Relaxed surfaces of K2ReF8 (Pnma)

Miller indices refer to the conventional cell with roughly a = 8.7 Å, b = 6.0 Å, c = 12.6 Å. A slab's termination, or an adsorbate's site, needn't be the most stable one. Unless it was free, the lattice is the bulk crystal's, which may come from another functional.

A (103) slab (96 F, 24 K and 12 Re atoms, net moment 12 μB), relaxed in r2SCAN+rVV10:
132
Lattice="5.7845 0 0 0 28.2639 0 0 0 29.2179" pbc="T T F"
F 1.446 1.031 7.796
K 4.338 1.595 7.96
F 3.041 27.661 8.237
F 5.636 27.661 8.237
F 1.446 26.133 8.901
F 0.25 23.305 8.984
F 2.643 23.305 8.984
K 4.338 20.969 9.075
K 1.446 17.652 9.256
K 4.338 25.504 9.313
Re 1.446 28.015 9.275
F 4.338 18.309 9.436
F 1.446 21.293 9.363
F 0.262 1.171 9.858
F 2.63 1.171 9.858
Re 1.446 22.919 10.456
F 0.258 27.258 10.62
F 2.634 27.258 10.62
F 3.168 16.768 10.867
F 5.509 16.768 10.867
F 0.134 19.153 10.915
F 2.758 19.153 10.915
F 3.01 21.932 10.964
F 5.667 21.932 10.964
F 0.264 24.34 11.058
F 2.629 24.34 11.058
F 3.162 13.979 11.201
F 5.515 13.979 11.201
Re 4.338 18.17 11.454
F 3.16 11.729 11.737
F 5.517 11.729 11.737
F 1.446 8.767 11.785
K 4.338 9.44 11.832
K 4.338 0.652 12.048
F 3.037 7.112 12.129
F 5.64 7.112 12.129
Re 4.338 13.119 12.427
F 1.446 22.796 12.409
F 0.273 2.801 12.512
F 2.62 2.801 12.512
F 4.338 19.809 12.477
F 1.446 0.703 12.72
F 1.446 5.552 12.737
K 1.446 15.489 12.837
K 1.446 26.129 12.794
F 3.153 17.802 12.929
F 5.524 17.802 12.929
K 4.338 23.065 12.882
F 4.338 14.988 13.018
K 4.338 4.911 13.09
Re 1.446 7.419 13.165
K 1.446 20.011 13.244
F 4.338 26.439 13.35
F 0.118 13.351 13.517
F 2.774 13.351 13.517
F 0.257 8.814 13.835
F 2.635 8.814 13.835
F 4.338 11.655 13.813
Re 1.446 2.22 13.931
K 1.446 11.223 13.913
F 3.056 1.258 14.29
F 5.621 1.258 14.29
F 0.252 6.613 14.494
F 2.64 6.613 14.494
F 3.157 24.694 14.503
F 5.52 24.694 14.503
F 0.265 3.57 14.715
F 2.628 3.57 14.715
F 3.144 21.65 14.724
F 5.532 21.65 14.724
F 0.164 27.005 14.928
F 2.729 27.005 14.928
K 4.338 17.041 15.304
Re 4.338 26.044 15.287
F 1.446 16.609 15.405
F 3.15 19.45 15.383
F 5.527 19.45 15.383
F 3.01 14.913 15.701
F 5.666 14.913 15.701
F 1.446 1.825 15.868
K 4.338 8.253 15.973
Re 4.338 20.845 16.053
K 1.446 23.352 16.128
F 1.446 13.275 16.2
K 1.446 5.199 16.336
F 0.261 10.462 16.289
F 2.632 10.462 16.289
K 4.338 2.135 16.424
K 4.338 12.775 16.381
F 4.338 22.712 16.481
F 4.338 27.561 16.498
F 1.446 8.455 16.741
F 3.165 25.463 16.706
F 5.512 25.463 16.706
F 4.338 5.468 16.809
Re 1.446 15.145 16.791
F 0.144 21.152 17.089
F 2.748 21.152 17.089
K 1.446 27.612 17.17
K 1.446 18.824 17.386
F 4.338 19.497 17.433
F 0.268 16.535 17.481
F 2.624 16.535 17.481
Re 1.446 10.094 17.763
F 0.269 14.285 18.016
F 2.623 14.285 18.016
F 3.156 3.924 18.16
F 5.521 3.924 18.16
F 0.117 6.332 18.254
F 2.775 6.332 18.254
F 3.026 9.111 18.303
F 5.65 9.111 18.303
F 0.276 11.496 18.351
F 2.617 11.496 18.351
F 3.15 1.006 18.598
F 5.527 1.006 18.598
Re 4.338 5.345 18.762
F 3.154 27.093 19.36
F 5.523 27.093 19.36
F 1.446 9.955 19.782
Re 4.338 0.249 19.943
K 1.446 2.76 19.905
F 4.338 6.971 19.855
K 4.338 10.612 19.962
K 1.446 7.295 20.143
F 3.142 4.959 20.233
F 5.535 4.959 20.233
F 4.338 2.131 20.317
F 0.149 0.602 20.98
F 2.744 0.602 20.98
K 1.446 26.669 21.257
F 4.338 27.233 21.422

A (001) slab (32 F, 8 K and 4 Re atoms, net moment 4 μB), relaxed in r2SCAN+rVV10:
44
Lattice="5.7845 0 0 0 8.4792 0 0 0 27.8382" pbc="T T F"
F 0.277 1.532 7.849
F 2.616 1.532 7.849
K 4.338 8.126 8.55
F 1.446 8.297 9.049
Re 1.446 1.786 9.338
F 0.275 3.334 9.317
F 2.617 3.334 9.317
F 3.024 1.1 10.191
F 5.652 1.1 10.191
K 1.446 5.517 10.257
F 4.338 6.125 10.499
F 1.446 2.461 11.209
K 4.338 2.906 11.49
F 0.161 7.359 11.626
F 2.732 7.359 11.626
F 3.162 5.127 12.353
F 5.515 5.127 12.353
Re 4.338 6.681 12.397
F 4.338 0.094 12.768
K 1.446 0.569 13.276
F 3.162 2.598 13.902
F 5.515 2.598 13.902
F 3.162 6.838 13.936
F 5.515 6.838 13.936
K 1.446 4.808 14.562
F 4.338 4.333 15.07
Re 4.338 2.441 15.441
F 3.162 0.887 15.485
F 5.515 0.887 15.485
F 0.161 3.12 16.212
F 2.732 3.12 16.212
K 4.338 7.145 16.348
F 1.446 6.7 16.629
F 4.338 1.885 17.339
K 1.446 1.277 17.581
F 3.024 5.34 17.647
F 5.652 5.34 17.647
Re 1.446 6.026 18.5
F 0.275 7.573 18.521
F 2.617 7.573 18.521
F 1.446 4.057 18.789
K 4.338 3.886 19.289
F 0.277 5.772 19.989
F 2.616 5.772 19.989

A (013) slab (128 F, 32 K and 16 Re atoms, net moment 16 μB), relaxed in r2SCAN+rVV10:
176
Lattice="8.4792 0 0 0 21.2821 0 0 0 27.9227" pbc="T T F"
F 1.985 7.303 7.35
F 2.255 17.944 7.35
F 2.98 10.235 7.695
F 1.26 20.876 7.695
F 6.266 0.931 7.77
F 7.411 2.961 7.777
F 0.799 9.599 7.801
F 6.453 11.573 7.77
F 5.308 13.602 7.777
F 3.44 20.24 7.801
F 4.084 8.296 7.972
F 0.155 18.937 7.972
F 6.781 6.578 8.214
F 5.938 17.219 8.214
Re 2.322 8.704 8.533
Re 1.918 19.345 8.533
F 5.136 2.881 8.616
F 7.583 13.522 8.616
K 2.872 1.587 8.732
K 0.212 5.198 8.664
K 1.368 12.228 8.732
K 4.028 15.839 8.664
K 6.761 8.936 8.833
K 5.958 19.577 8.833
Re 6.736 1.996 9.275
K 4.862 5.55 9.307
Re 5.982 12.637 9.275
K 7.857 16.191 9.307
F 0.816 7.966 9.46
F 3.424 18.607 9.46
F 7.545 0.28 9.593
F 0.141 2.31 9.643
F 5.174 10.921 9.593
F 4.099 12.952 9.643
F 5.212 0.909 9.901
F 6.797 3.838 9.933
F 2.494 3.952 9.908
F 3.014 7.562 9.87
F 7.507 11.55 9.901
F 5.921 14.479 9.933
F 1.745 14.593 9.908
F 1.225 18.203 9.87
F 2.265 9.891 10.031
F 1.974 20.532 10.031
F 5.275 8.772 11.12
F 7.444 19.413 11.12
F 6.838 1.902 11.239
F 6.472 6.78 11.184
F 5.881 12.543 11.239
F 6.247 17.421 11.184
F 2.513 2.028 11.282
F 0.892 4.929 11.309
F 1.727 12.669 11.282
F 3.347 15.57 11.309
F 4.316 3.6 11.45
F 3.185 5.615 11.498
F 8.402 14.242 11.45
F 1.055 16.256 11.498
Re 2.452 3.894 11.866
F 7.566 8.803 11.871
Re 1.787 14.535 11.866
F 5.153 19.444 11.871
K 0.414 0.356 11.959
K 3.826 10.997 11.959
K 1.452 7.502 12.126
K 2.787 18.144 12.126
K 6.996 4.273 12.522
K 5.723 14.914 12.522
K 4.716 0.846 12.607
K 8.003 11.487 12.607
F 0.903 3.013 12.66
Re 6.022 7.933 12.669
F 3.337 13.654 12.66
Re 6.697 18.574 12.669
F 5.291 6.219 13.09
F 4.148 8.23 13.064
F 7.427 16.86 13.09
F 0.091 18.871 13.064
F 5.945 9.816 13.202
F 6.774 20.457 13.202
F 7.585 6.929 13.295
F 1.712 9.841 13.296
F 5.134 17.57 13.295
F 2.527 20.482 13.296
F 3.19 2.992 13.37
F 2.037 5.003 13.425
F 1.05 13.633 13.37
F 2.202 15.644 13.425
F 6.442 2.129 14.498
F 6.277 12.77 14.498
F 0.894 0.203 14.628
F 5.29 4.14 14.553
F 5.952 7.932 14.626
F 3.345 10.844 14.628
F 7.429 14.781 14.553
F 6.767 18.573 14.626
F 1.705 7.957 14.721
F 2.534 18.598 14.721
F 3.188 0.913 14.832
F 1.052 11.554 14.832
F 8.388 9.543 14.859
F 4.331 20.184 14.859
F 7.576 4.119 15.262
K 3.763 6.286 15.315
Re 1.783 9.84 15.254
F 5.142 14.76 15.262
K 0.477 16.927 15.315
Re 2.457 20.481 15.254
K 1.483 2.859 15.401
K 2.757 13.501 15.401
K 5.692 10.271 15.797
K 7.027 20.912 15.797
K 8.066 6.776 15.963
K 4.653 17.417 15.963
Re 6.027 3.238 16.057
F 3.326 8.97 16.052
Re 6.692 13.879 16.057
F 0.913 19.611 16.052
F 5.294 1.517 16.425
F 7.424 12.158 16.425
F 4.163 3.532 16.472
F 0.077 14.173 16.472
F 7.587 2.204 16.614
F 5.966 5.104 16.641
F 5.132 12.845 16.614
F 6.752 15.745 16.641
F 2.007 0.352 16.739
F 1.641 5.23 16.683
F 2.233 10.993 16.739
F 2.598 15.871 16.683
F 1.035 9.001 16.803
F 3.204 19.642 16.803
F 6.505 7.882 17.892
F 6.214 18.523 17.892
F 5.985 3.18 18.015
F 1.682 3.294 17.99
F 3.267 6.223 18.022
F 6.734 13.821 18.015
F 2.558 13.935 17.99
F 0.973 16.864 18.022
F 7.254 10.211 18.052
F 5.465 20.852 18.052
F 8.338 4.822 18.28
F 0.934 6.852 18.33
F 4.381 15.463 18.28
F 3.305 17.493 18.33
F 5.055 9.807 18.463
F 7.663 20.449 18.463
K 3.617 1.582 18.616
Re 1.743 5.136 18.647
K 0.622 12.223 18.616
Re 2.497 15.778 18.647
K 2.522 8.837 19.09
K 1.718 19.478 19.09
K 5.608 5.545 19.19
K 7.111 16.186 19.19
K 8.268 1.934 19.259
F 3.343 4.251 19.307
K 4.451 12.575 19.259
F 0.896 14.892 19.307
Re 6.561 9.07 19.39
Re 6.157 19.711 19.39
F 1.698 0.554 19.708
F 2.541 11.195 19.708
F 8.324 9.477 19.951
F 4.395 20.118 19.951
F 1.068 4.172 20.146
F 5.039 8.174 20.121
F 3.172 14.813 20.146
F 7.68 18.815 20.121
F 2.213 6.201 20.153
F 7.22 7.539 20.228
F 2.026 16.842 20.153
F 5.499 18.18 20.228
F 6.225 10.47 20.573
F 6.494 21.111 20.573

A (210) slab (128 F, 32 K and 16 Re atoms, net moment 16 μB), relaxed in r2SCAN+rVV10:
176
Lattice="12.3201 0 0 0 14.3435 0 0 0 28.2527" pbc="T T F"
F 4.617 3.131 6.302
F 1.544 10.303 6.302
F 5.423 1.06 7.746
F 3.19 1.254 7.681
F 0.737 8.232 7.746
F 2.97 8.426 7.681
Re 4.495 2.635 8.076
F 2.747 3.417 8.136
F 11.841 4.284 8.099
Re 1.665 9.807 8.076
F 3.414 10.588 8.136
F 6.64 11.455 8.099
F 10.641 6.256 8.16
F 7.839 13.428 8.16
F 6.366 3.002 8.343
F 12.114 10.174 8.343
F 10.892 0.588 8.436
F 7.588 7.76 8.436
F 4.656 4.461 8.576
K 2.217 6.027 8.637
F 1.504 11.633 8.576
K 3.943 13.199 8.637
K 0.516 1.956 8.658
K 5.644 9.127 8.658
F 9.458 4.326 8.829
F 9.022 11.498 8.829
K 8.774 1.59 9.178
K 9.707 8.762 9.178
K 7.13 5.531 9.261
K 11.351 12.703 9.261
Re 11.025 5.113 9.624
Re 7.455 12.284 9.624
F 4.308 2.167 9.891
F 4.561 7.04 9.857
F 1.852 9.339 9.891
F 1.599 14.212 9.857
F 11.974 6.771 9.956
F 6.506 13.942 9.956
F 10.97 3.249 10.166
F 0.551 4.644 10.152
F 7.511 10.421 10.166
F 5.609 11.816 10.152
F 9.556 6.234 10.251
F 8.924 13.406 10.251
F 2.953 6.051 11.218
F 3.207 13.223 11.218
F 1.474 1.716 11.267
F 5.218 5.269 11.309
F 4.686 8.888 11.267
F 0.942 12.441 11.309
F 12.031 0.069 11.401
F 6.891 1.838 11.354
F 8.075 3.834 11.399
F 6.449 7.241 11.401
F 11.589 9.01 11.354
F 10.405 11.006 11.399
F 11.053 5.147 11.591
F 7.427 12.319 11.591
Re 4.567 7.007 11.795
Re 1.594 14.179 11.795
F 9.185 1.818 12.095
K 3.477 3.425 12.111
F 9.295 8.99 12.095
K 2.683 10.597 12.111
K 0.673 6.828 12.313
K 5.487 14 12.313
F 3.113 0.75 12.624
F 3.047 7.922 12.624
K 11.62 2.779 12.694
K 6.86 9.951 12.694
K 8.754 6.351 12.808
K 9.727 13.523 12.808
Re 7.641 2.692 12.884
Re 10.839 9.864 12.884
F 0.835 0.687 13.329
F 5.752 2.377 13.301
F 6.903 4.405 13.305
F 4.155 5.864 13.302
F 5.325 7.859 13.329
F 0.409 9.549 13.301
F 11.577 11.577 13.305
F 2.005 13.036 13.302
F 7.584 0.809 13.437
F 1.399 4.483 13.415
F 10.896 7.981 13.437
F 4.762 11.655 13.415
F 9.201 3.692 13.514
F 9.279 10.864 13.514
F 3.041 3.48 14.739
F 3.119 10.652 14.739
F 7.559 2.688 14.838
F 1.424 6.362 14.815
F 10.922 9.86 14.838
F 4.736 13.534 14.815
F 0.743 2.766 14.948
F 6.995 6.485 14.924
F 5.417 9.938 14.948
F 11.485 13.656 14.924
F 10.315 1.307 14.951
F 11.912 4.795 14.951
F 8.165 8.479 14.951
F 6.569 11.966 14.951
K 2.593 0.821 15.445
Re 1.481 4.48 15.369
K 3.567 7.992 15.445
Re 4.679 11.651 15.369
K 5.46 4.393 15.559
F 9.273 6.422 15.628
K 0.7 11.564 15.559
F 9.207 13.594 15.628
K 6.833 0.344 15.939
K 11.647 7.516 15.939
K 9.637 3.747 16.141
K 8.843 10.918 16.141
F 3.025 5.354 16.158
F 3.135 12.525 16.158
Re 10.727 0.164 16.457
Re 7.754 7.336 16.457
F 4.893 2.025 16.662
F 1.267 9.197 16.662
F 11.378 1.903 16.944
F 1.915 3.338 16.854
F 0.731 5.333 16.898
F 5.871 7.103 16.852
F 7.102 9.075 16.944
F 4.245 10.51 16.854
F 5.429 12.505 16.898
F 0.289 14.275 16.852
F 9.114 1.12 17.034
F 7.634 5.456 16.985
F 9.367 8.292 17.034
F 10.846 12.628 16.985
F 3.396 0.938 18.002
F 2.764 8.11 18.002
F 6.711 2.528 18.101
F 4.81 3.923 18.087
F 11.769 9.699 18.101
F 1.351 11.095 18.087
F 5.814 0.401 18.297
F 0.346 7.573 18.297
F 10.721 0.131 18.396
F 10.468 5.004 18.361
F 7.759 7.303 18.396
F 8.012 12.176 18.361
Re 4.865 2.059 18.629
Re 1.295 9.231 18.629
K 0.969 1.641 18.991
K 5.191 8.812 18.991
K 2.613 5.582 19.075
K 3.547 12.754 19.075
F 3.298 2.845 19.424
F 2.862 10.017 19.424
K 8.378 1.145 19.616
K 6.676 5.216 19.595
K 10.103 8.317 19.616
K 11.804 12.388 19.595
F 10.816 2.71 19.677
F 7.664 9.882 19.677
F 4.732 6.583 19.817
F 1.428 13.755 19.817
F 0.206 4.17 19.91
F 5.954 11.341 19.91
F 4.481 0.915 20.093
F 8.907 3.755 20.117
F 1.679 8.087 20.093
F 9.574 10.927 20.117
F 5.681 2.888 20.154
Re 10.655 4.537 20.177
F 0.48 10.06 20.154
Re 7.825 11.708 20.177
F 11.583 6.111 20.507
F 6.897 13.283 20.507
F 9.35 5.918 20.572
F 9.13 13.089 20.572
F 10.777 4.041 21.95
F 7.704 11.212 21.95

A (012) slab (96 F, 24 K and 12 Re atoms, net moment 12 μB), relaxed in r2SCAN+rVV10:
132
Lattice="8.4792 0 0 0 16.9005 0 0 0 29.4867" pbc="T T F"
F 5.307 12.979 7.765
F 6.524 11.05 8.175
F 3.034 9.763 8.34
F 2.025 6.828 8.58
F 0.846 9.173 8.567
F 7.591 13.186 8.565
K 1.456 11.961 8.931
K 7.83 15.801 8.946
F 4.132 7.921 9.019
Re 6.003 12.404 9.414
Re 2.364 8.436 9.47
F 6.808 6.246 9.56
F 1.724 14.478 9.636
K 6.82 8.689 9.719
F 4.121 12.693 9.747
F 5.879 14.331 9.66
F 7.485 2.595 9.862
F 5.281 10.764 10.112
F 7.575 11.544 10.242
F 6.292 0.625 10.265
K 0.27 5.054 10.294
F 0.845 7.894 10.515
F 5.204 2.74 10.659
F 2.305 9.899 10.702
F 1.144 16.505 10.731
F 3.384 15.689 10.781
K 4.889 5.522 10.871
F 3.039 7.567 11.011
K 2.913 1.476 11.123
F 8.4 14.571 11.22
F 5.923 12.736 11.363
F 1.7 12.921 11.385
Re 6.768 2.015 11.54
Re 1.816 14.865 11.53
F 0.172 2.361 11.847
F 6.852 3.945 11.781
F 2.537 4.059 11.767
F 5.287 8.974 12.001
K 5.714 15.3 12.119
F 7.504 0.388 12.218
K 3.852 11.38 12.344
F 5.219 1.124 12.361
F 6.509 7.054 12.472
F 3.335 14.143 12.524
F 7.583 9.188 12.709
F 2.231 16.299 12.8
F 0.922 5.296 12.929
K 8.028 11.995 12.9
F 3.215 6.008 13.007
K 1.484 7.989 13.22
F 1.067 14.335 13.202
F 4.347 4.026 13.367
F 6.869 2.334 13.473
F 2.549 2.451 13.498
Re 2.474 4.394 13.697
Re 6.052 8.495 13.684
F 5.961 10.446 13.809
F 1.752 10.508 13.889
F 4.178 8.853 14.024
F 7.428 15.602 14.129
K 7.031 4.901 14.265
K 0.517 0.895 14.43
F 5.339 6.9 14.462
F 7.626 7.656 14.496
F 6.278 13.623 14.486
F 0.915 3.68 14.628
F 5.155 15.731 14.859
F 2.039 5.788 15
F 3.387 11.755 14.991
F 1.1 12.511 15.024
K 4.756 1.616 15.057
K 2.791 14.51 15.222
F 3.189 3.809 15.358
F 8.418 10.558 15.462
F 5.992 8.903 15.598
F 1.722 8.965 15.678
Re 1.813 10.917 15.803
Re 6.714 15.017 15.79
F 6.788 0.059 15.988
F 2.629 0.177 16.014
F 0.107 15.385 16.12
F 5.307 5.076 16.285
K 5.723 11.423 16.267
F 7.454 13.403 16.479
K 3.788 7.417 16.587
F 5.161 14.115 16.558
F 6.47 3.112 16.686
F 3.343 10.223 16.778
F 7.575 5.268 16.963
F 2.269 12.357 17.015
F 0.98 1.386 17.126
K 8.092 8.031 17.142
F 3.264 2.123 17.269
K 1.474 4.111 17.367
F 1.048 10.437 17.486
F 4.411 0.15 17.64
F 6.776 15.352 17.72
F 2.613 15.467 17.706
Re 2.529 0.496 17.947
Re 6.056 4.546 17.957
F 5.94 6.49 18.101
F 1.683 6.675 18.124
F 4.16 4.841 18.267
K 7.153 1.034 18.363
F 7.279 11.844 18.476
K 0.65 13.889 18.615
F 7.624 3.722 18.706
F 5.384 2.907 18.756
F 6.544 9.512 18.785
F 0.964 16.671 18.828
F 5.085 11.517 18.971
F 2.052 1.886 19.221
F 3.336 7.867 19.245
K 4.51 14.357 19.193
F 1.042 8.648 19.375
F 3.245 16.816 19.624
F 8.361 6.718 19.739
F 1.639 5.081 19.827
K 2.581 10.723 19.768
F 5.963 4.933 19.851
F 2.568 13.165 19.927
Re 6.603 10.975 20.017
Re 1.764 7.008 20.072
K 3.591 3.61 20.541
F 8.371 11.49 20.468
K 5.696 7.451 20.555
F 3.351 6.225 20.921
F 5.085 10.239 20.919
F 6.264 12.584 20.907
F 7.274 9.648 21.147
F 2.285 8.361 21.311
F 1.068 6.433 21.721

A (112) slab (96 F, 24 K and 12 Re atoms, net moment 12 μB), relaxed in r2SCAN+rVV10 with the first 52 atoms held:
132
Lattice="10.2643 0 0 -3.7446 15.5923 0 0 0 28.9579" pbc="T T F"
F 5.638 13.333 12.293
F 7.644 5.481 12.365
F 0.814 7.435 12.414
F -2.762 14.685 12.484
F 9.282 0.907 12.698
F 5.706 8.158 12.768
F -1.124 10.111 12.817
F 0.882 2.259 12.889
F 2.375 9.076 13.235
F 6.45 11.257 13.188
K 3.132 0.342 13.345
Re 0.427 9.097 13.37
Re -3.075 13.05 13.413
F -1.127 13.186 13.399
F 9.006 3.142 13.532
F 1.015 10.953 13.513
F 5.779 6.002 13.627
K 3.684 11.512 13.624
F -1.075 7.959 13.658
F 3.572 2.904 13.907
F 5.712 0.667 14.024
K 6.338 3.389 14.046
F 2.21 4.778 14.189
F 2.204 13.867 14.173
K -0.37 5.516 14.335
F 4.092 15.202 14.372
K 3.63 7.147 14.623
F 5.687 13.054 14.586
F 1.05 7.886 14.769
F -2.689 14.389 14.785
K 7.186 9.274 14.912
F -2.452 11.996 14.934
F -0.312 9.76 15.051
K 9.841 1.151 15.334
F 4.335 4.704 15.3
F 7.745 6.661 15.331
F 2.244 1.711 15.445
F 4.518 9.522 15.426
Re 2.59 15.205 15.545
Re 2.833 3.567 15.588
K 0.128 12.321 15.613
F 0.643 15.069 15.559
F 0.885 3.587 15.723
F 7.074 1.406 15.769
F 4.384 2.552 16.141
F 2.378 10.405 16.069
F 7.818 4.506 16.19
F 4.243 11.756 16.26
F 2.446 5.229 16.544
F 2.277 13.571 16.474
F 5.88 7.182 16.593
F 4.142 14.922 16.665
F 4.124 12.503 7.847
F 0.614 15.516 7.976
F 2.279 0.797 8.659
F 4.138 2.215 8.839
F 4.2 10.377 8.823
F 2.241 13.084 9.093
F -0.675 14.301 9.534
F 5.809 0.595 9.646
K 6.447 3.068 9.6
Re 3.757 12.081 9.629
F 5.711 12.064 9.614
Re 3.864 0.489 9.682
F 4.346 13.918 9.817
K -3.341 14.606 9.849
F 2.201 10.922 9.863
F 6.8 5.805 10.141
F 8.897 3.675 10.332
F 9.162 1.259 10.412
F 5.449 7.678 10.421
K -0.812 6.199 10.531
F 0.768 2.632 10.556
K 3.058 8.669 10.637
F 2.396 0.583 10.937
K 6.778 10.123 10.874
F 4.377 1.805 11.119
F 4.314 10.862 11.13
K 0.316 12.407 11.13
F 0.76 15.008 11.21
F 2.954 12.719 11.33
F 7.588 7.653 11.473
F 0.706 9.563 11.527
K 2.83 3.815 11.617
F 5.478 4.642 11.666
F -2.472 12.439 11.655
F 7.626 2.405 11.831
Re 9.583 2.546 11.773
Re 6.076 6.489 11.805
K 3.34 15.258 11.803
F 4.118 6.505 11.941
F 0.099 4.361 12.037
F 3.161 8.303 16.921
F -0.859 6.158 17.017
F 5.898 10.258 17.127
Re 7.448 6.174 17.153
Re 3.941 10.117 17.185
K 6.44 12.998 17.155
F 5.732 0.225 17.303
F 8.046 8.022 17.292
K 0.43 8.848 17.341
F 2.554 3.101 17.431
F 5.936 5.011 17.485
F -3.439 15.537 17.628
F -1.244 13.248 17.748
K 2.944 0.257 17.828
F 9.21 1.801 17.828
F -1.117 10.859 17.839
F 0.864 12.08 18.021
K 6.746 2.541 18.084
K 0.202 3.994 18.321
K 4.071 6.465 18.427
F 2.491 10.031 18.402
F 8.076 4.986 18.537
F 4.363 11.404 18.546
F 4.627 8.989 18.626
F 6.724 6.859 18.817
F 1.059 1.742 19.095
K 2.856 13.65 19.109
F 5.433 14.337 19.141
F 7.813 0.6 19.343
Re 9.767 0.583 19.329
F -2.549 12.068 19.311
Re -0.604 12.175 19.276
K 7.077 9.595 19.358
F 0.191 13.955 19.424
F -2.726 15.172 19.865
F 9.324 2.286 20.135
F -0.878 10.449 20.119
F 0.981 11.867 20.299
F -1.098 12.74 20.982
F 9.4 0.16 21.111

A (100) slab (64 F, 16 K and 8 Re atoms, net moment 8 μB), relaxed in r2SCAN+rVV10:
88
Lattice="5.7845 0 0 0 12.3201 0 0 0 33.4656" pbc="T T F"
K 4.338 2.606 8.044
F 1.446 2.055 8.161
F 3.03 0.725 9.218
F 5.647 0.725 9.218
F 3.174 7.221 9.169
F 5.503 7.221 9.169
Re 1.446 1.455 10.027
F 0.257 3.018 9.971
F 2.635 3.018 9.971
K 1.446 5.413 10.011
F 4.338 5.58 10.483
F 3.165 9.107 10.536
F 5.511 9.107 10.536
F 1.446 11.92 10.48
Re 4.338 7.57 10.657
K 4.338 11.409 10.957
F 0.143 6.939 11.53
F 2.75 6.939 11.53
F 0.257 1.34 11.552
F 2.635 1.34 11.552
K 4.338 3.482 12.166
F 1.446 4.094 12.481
F 4.338 8.322 12.468
K 1.446 8.88 12.759
F 3.162 11.013 13.322
F 5.515 11.013 13.322
F 3.057 5.315 13.608
F 5.62 5.315 13.608
K 1.446 0.751 13.934
F 0.268 3.072 14.306
F 2.624 3.072 14.306
Re 1.446 4.633 14.355
F 4.338 0.453 14.468
F 1.446 6.539 14.743
F 3.156 9.312 14.919
F 5.52 9.312 14.919
Re 4.338 10.861 14.878
K 4.338 6.953 15.202
F 0.16 11.565 15.627
F 2.732 11.565 15.627
F 0.272 4.779 15.902
F 2.62 4.779 15.902
K 4.338 2.613 16.363
F 1.446 1.988 16.729
F 4.338 10.332 16.737
K 1.446 9.707 17.102
F 3.164 7.541 17.563
F 5.513 7.541 17.563
F 3.053 0.755 17.839
F 5.624 0.755 17.839
K 1.446 5.367 18.264
F 0.264 3.008 18.547
F 2.628 3.008 18.547
Re 1.446 1.459 18.588
F 4.338 5.781 18.723
F 1.446 11.867 18.997
Re 4.338 7.687 19.111
F 3.161 9.249 19.159
F 5.516 9.249 19.159
K 4.338 11.569 19.532
F 0.165 7.005 19.858
F 2.728 7.005 19.858
F 0.27 1.307 20.143
F 2.622 1.307 20.143
K 4.338 3.44 20.706
F 1.446 3.998 20.997
F 4.338 8.226 20.985
K 1.446 8.838 21.3
F 3.035 5.381 21.935
F 5.642 5.381 21.935
F 3.149 10.98 21.914
F 5.527 10.98 21.914
K 1.446 0.911 22.508
Re 1.446 4.75 22.809
F 0.273 3.213 22.93
F 2.619 3.213 22.93
F 4.338 0.4 22.985
F 1.446 6.74 22.983
Re 4.338 10.865 23.439
K 4.338 6.907 23.455
F 3.15 9.302 23.494
F 5.527 9.302 23.494
F 0.138 11.595 24.247
F 2.755 11.595 24.247
F 0.281 5.099 24.296
F 2.611 5.099 24.296
F 4.338 10.265 25.305
K 1.446 9.714 25.422
